Relaxed structures from a DFT study of one Zr atom on free-standing monolayer h-BN with a single B vacancy

They can include metastable forms and reference structures, such as a clean host or a free molecule. Learned potentials proposed many of the starting structures, and made any amorphous part.

A slab (B35N36Zr, net moment 1 μB), relaxed in r2SCAN+rVV10:
72
Lattice="14.9964 0 0 -7.4982 12.9873 0 0 0 14" pbc="T T F"
N -1.252 7.936 5.929
N 1.249 7.936 5.93
B -0.002 8.658 5.923
N -0.002 10.102 5.93
B 7.496 0.003 6.027
N -2.505 5.775 6.017
N -0.002 5.774 6.014
N 2.501 5.775 6.017
B -1.253 6.494 5.979
B 1.249 6.494 5.979
B 3.75 6.492 6.027
B 11.243 6.492 6.027
N -3.751 7.933 6.017
N 3.747 7.933 6.017
B -2.502 8.657 5.979
B 2.498 8.657 5.979
N -2.5 10.1 6.013
N 2.496 10.1 6.014
B -1.251 10.824 5.979
B 1.247 10.824 5.98
N -1.248 12.268 6.017
N 1.244 12.268 6.018
B 5.009 0.001 6.141
B 9.983 0.001 6.142
N 7.496 1.445 6.071
B 6.245 2.166 6.115
B 8.748 2.166 6.115
N 6.247 3.608 6.112
N 8.746 3.608 6.112
B 2.505 4.339 6.141
B 4.997 4.327 6.115
B 7.496 4.329 6.103
B 9.995 4.327 6.114
B 12.488 4.339 6.141
N 4.999 5.771 6.071
N 7.496 5.772 6.111
N 9.994 5.771 6.071
B 6.248 6.495 6.114
B 8.744 6.494 6.114
B 4.992 8.647 6.142
B 10.001 8.647 6.141
N 4.995 1.444 6.185
N 9.998 1.444 6.185
N 3.747 3.605 6.185
N 11.245 3.605 6.185
B -0.002 4.341 6.178
N 6.249 7.938 6.184
N 8.744 7.938 6.184
B -3.741 10.817 6.177
B 3.737 10.817 6.179
B 3.744 2.163 6.301
B 11.249 2.163 6.301
N -1.263 3.633 6.256
N 1.259 3.632 6.256
B 7.496 8.662 6.301
N -4.985 10.079 6.256
N 4.981 10.079 6.257
N -3.724 12.263 6.256
N 3.72 12.263 6.258
N 2.5 1.445 6.554
N 12.492 1.445 6.555
B -1.264 2.232 6.6
B 1.26 2.232 6.599
N 7.496 10.098 6.554
B -6.198 10.778 6.599
B 6.194 10.778 6.6
B -4.936 12.964 6.599
B 4.932 12.964 6.601
N -0.002 1.664 6.982
N -6.059 12.155 6.982
N 6.055 12.155 6.984
Zr -0.001 0 8.077
